Tetragonal MgYGe from first principles

The starting structure is a guess, made by putting other elements into another crystal's structure, and relaxing or resizing it with learned potentials.

Method
Our DFT code relaxed the cell in r2SCAN, with our DFT code's soft PAW datasets, plane waves to 500 eV, Gaussian smearing of 0.1 eV. A copy was also relaxed with PBEsol (our DFT code) and the machine-learned potential PET-OMAD-S.

Computing times, on virtual CPUs of a shared Intel Xeon server
Method | k-points | One run
r2SCAN (our DFT code) | 10×10×10 | 2.3 min on 1 CPU
r2SCAN (VASP) | 10×10×10 | not given
PBEsol (our DFT code) | 10×10×10 | 71 s on 1 CPU
r2SCAN (VASP, second run) | 10×10×10 | not given
HSE06 (our DFT code) | 10×10×10 | 1.9 min on 16 CPUs
HSEsol (our DFT code) | 10×10×10 | 2.4 min on 16 CPUs
PET-OMAD-S | n/a | under 1 s on 1 CPU
One run is the wall time to compute the 6-atom cell from scratch, at fixed geometry with those k-points, plus any analysis of its bands, orbitals and charges, which differs between methods.

The density of states is a broadened average over interpolated bands, and can be 20% or more from the value at the Fermi level itself.

Structure
Tetragonal, I4/mmm (No. 139), with a = 4.181 Å, c = 15.258 Å
Mg 4c (0, 1/2, 0)
Ge 4e (0, 0, 0.3652)
Y 4e (0, 0, 0.1696)

Stability
At 0 K, PBEsol finds no imaginary vibration at the zone centre.

Properties
Property | Method and value
Formation energy (eV/atom) | r2SCAN gives −0.767, PBEsol gives −0.718, PET-OMAD-S gives −0.713
Volume per atom (Å³) | r2SCAN gives 22.23, PBEsol gives 21.65, PET-OMAD-S gives 21.64
Bulk modulus (GPa) | PBEsol gives 71, PET-OMAD-S gives 66
Density of states at E_F (states/eV per atom) | r2SCAN gives 0.32, PBEsol gives 0.35
Shear modulus (GPa) | PBEsol gives 54, PET-OMAD-S gives 47
Debye temperature from elasticity (K) | PBEsol gives 398, PET-OMAD-S gives 372
Highest phonon at Γ (cm⁻¹) | PBEsol gives 300, PET-OMAD-S gives 287

It has no band gap in r2SCAN, and the states at the Fermi level are mainly Y d and Ge p. It has none in HSE06 or HSEsol either.